Relaxed structures from a DFT study of these cases:
- a layer of atomic H on the Al-terminated Al3Ta(110) surface; 10.0 H atoms/nm²
- subsurface interstitial H under the Al-terminated Al3Ta(110) surface
- inward diffusion of H at the Al-terminated Al3Ta(110) surface
- outward diffusion of H at the Al-terminated Al3Ta(110) surface
- the transition state for diffusion of H into the Al-terminated Al3Ta(110) surface

They can include metastable forms, forms that only their symmetry keeps from distorting, and reference structures, such as a clean host or a free molecule. Many lattices were held, and may come from another functional. Learned potentials proposed many of the starting structures, and made any amorphous part.

A slab (42 Al, 7 H and 12 Ta atoms), relaxed in rev-vdW-DF2 with the first 18 atoms held:
61
Lattice="8.5481 0 0 -4.2741 8.1571 0 0 0 24.4" pbc="T T F"
Al 2.137 1.359 5.5
Al 6.411 1.359 5.5
Al -2.137 4.079 5.5
Al 2.137 4.079 5.5
Al -2.137 6.798 5.5
Al 2.137 6.798 5.5
Ta 0 0 6.859
Al 4.274 0 6.859
Al 0 2.719 6.859
Ta 4.274 2.719 6.859
Ta 0 5.438 6.859
Al 4.274 5.438 6.859
Al 2.137 1.359 8.219
Al 6.411 1.359 8.219
Al -2.137 4.079 8.219
Al 2.137 4.079 8.219
Al -2.137 6.798 8.219
Al 2.137 6.798 8.219
Ta 4.274 0 9.595
Al 8.544 0.001 9.593
Ta -0.001 2.718 9.615
Al 4.28 2.719 9.582
Al -0.003 5.436 9.586
Ta 4.274 5.438 9.603
Al 2.13 1.358 10.946
Al 2.133 4.076 10.944
Al -2.135 6.805 10.942
Al 2.141 6.79 10.944
Al 6.415 1.357 10.954
Al -2.133 4.077 10.956
Al -0.02 2.716 12.334
Ta 4.265 2.714 12.302
Ta -0.002 5.442 12.313
Al 4.302 5.434 12.291
Al 0.017 8.154 12.272
Ta 4.271 8.153 12.34
Al 2.127 4.086 13.649
Al 2.127 1.333 13.662
Al 6.387 1.369 13.693
Al 6.404 4.059 13.712
Al -2.112 6.756 13.663
Al 2.156 6.821 13.666
Ta 4.297 0.004 14.978
Ta 4.295 5.4 15.008
Ta -0.064 2.706 15.093
Al 4.148 2.704 15.062
Al 0.083 5.467 15.134
Al -4.153 8.085 15.161
H -0.586 1.366 16.309
Al 2.15 1.353 16.377
Al 2.119 4.04 16.354
Al 6.283 4.103 16.43
Al 2.224 6.694 16.367
Al -2.033 6.86 16.378
Al 6.13 1.254 16.476
H -0.554 3.511 16.701
H 4.559 0.24 16.786
H 4.702 5.071 16.779
H 5.871 2.668 17.511
H -1.698 5.513 17.482
H 2.48 8.042 17.517

A slab (42 Al, 7 H and 12 Ta atoms), relaxed in rev-vdW-DF2 with the first 18 atoms held:
61
Lattice="8.5481 0 0 -4.2741 8.1571 0 0 0 24.4" pbc="T T F"
Al 2.137 1.359 5.5
Al 6.411 1.359 5.5
Al -2.137 4.079 5.5
Al 2.137 4.079 5.5
Al -2.137 6.798 5.5
Al 2.137 6.798 5.5
Ta 0 0 6.859
Al 4.274 0 6.859
Al 0 2.719 6.859
Ta 4.274 2.719 6.859
Ta 0 5.438 6.859
Al 4.274 5.438 6.859
Al 2.137 1.359 8.219
Al 6.411 1.359 8.219
Al -2.137 4.079 8.219
Al 2.137 4.079 8.219
Al -2.137 6.798 8.219
Al 2.137 6.798 8.219
Ta 4.274 0.005 9.606
Ta -0.011 2.72 9.624
Al 4.284 2.717 9.585
Al 0.013 5.445 9.586
Ta 4.278 5.432 9.613
Al -4.262 8.151 9.586
Al 6.428 1.32 10.922
Al 2.131 1.359 10.945
Al -2.113 4.123 10.925
Al 2.129 4.087 10.943
Al -2.133 6.818 10.952
Al 2.14 6.787 10.959
Al 4.303 0.004 12.293
Ta 8.534 0.009 12.338
Al 0.033 2.727 12.324
Ta 4.258 2.722 12.307
Ta -0.008 5.446 12.334
Al 4.303 5.448 12.301
H 6.075 2.77 12.471
Al 2.13 1.342 13.665
Al 2.129 4.096 13.672
Al -2.127 6.796 13.676
Al 2.15 6.807 13.69
Al 6.441 1.318 13.785
Al -2.089 4.131 13.802
Ta 4.295 0.021 14.999
Ta 4.308 5.407 15.01
Ta -0.028 2.719 15.061
Al 4.18 2.713 15.111
Al 0.071 5.468 15.208
Al -4.219 8.127 15.236
Al 6.351 1.289 16.448
Al 2.127 1.365 16.359
Al 2.126 4.053 16.363
Al 2.237 6.715 16.407
Al -2.034 6.846 16.391
Al 6.37 4.104 16.463
H 4.742 0.314 16.758
H -0.664 2.903 16.777
H 4.77 5.091 16.761
H 5.804 2.684 17.447
H -1.679 5.482 17.535
H 2.56 8.062 17.55

A slab (42 Al, 7 H and 12 Ta atoms), relaxed in rev-vdW-DF2 with the first 18 atoms held:
61
Lattice="8.5481 0 0 -4.2741 8.1571 0 0 0 24.4" pbc="T T F"
Al 2.137 1.359 5.5
Al 6.411 1.359 5.5
Al -2.137 4.079 5.5
Al 2.137 4.079 5.5
Al -2.137 6.798 5.5
Al 2.137 6.798 5.5
Ta 0 0 6.859
Al 4.274 0 6.859
Al 0 2.719 6.859
Ta 4.274 2.719 6.859
Ta 0 5.438 6.859
Al 4.274 5.438 6.859
Al 2.137 1.359 8.219
Al 6.411 1.359 8.219
Al -2.137 4.079 8.219
Al 2.137 4.079 8.219
Al -2.137 6.798 8.219
Al 2.137 6.798 8.219
Ta 4.286 0 9.611
Al 8.54 0 9.594
Ta -0.002 2.712 9.622
Al 4.26 2.727 9.578
Al -0.018 5.429 9.587
Ta 4.272 5.445 9.611
Al 2.14 1.361 10.947
Al 6.387 1.396 10.916
Al 2.118 6.747 10.92
Al -2.126 6.797 10.945
Al -2.136 4.088 10.962
Al 2.138 4.065 10.954
Ta 0.006 0.001 12.344
Al -0.036 2.719 12.323
Ta 4.281 2.718 12.307
Ta 0.011 5.44 12.331
Al 4.301 5.438 12.302
Al -0.046 8.156 12.298
H 6.731 0.038 12.395
Al 2.136 1.341 13.67
Al -2.131 4.087 13.715
Al 2.138 4.079 13.664
Al -2.117 6.767 13.697
Al 6.369 1.423 13.786
Al 2.122 6.776 13.762
Ta 4.298 0.011 15.009
Ta 4.298 5.42 15.008
Ta -0.026 2.708 15.053
Al 4.173 2.72 15.117
Al 0.042 5.452 15.206
Al -4.234 8.132 15.236
Al 6.356 1.286 16.448
Al 2.131 1.357 16.358
Al 2.118 4.059 16.361
Al 6.356 4.095 16.421
Al -2.048 6.842 16.403
Al 2.228 6.703 16.454
H 4.756 0.295 16.765
H -0.668 2.893 16.765
H 4.756 5.131 16.761
H 5.804 2.677 17.439
H -1.686 5.466 17.515
H 2.559 8.052 17.568
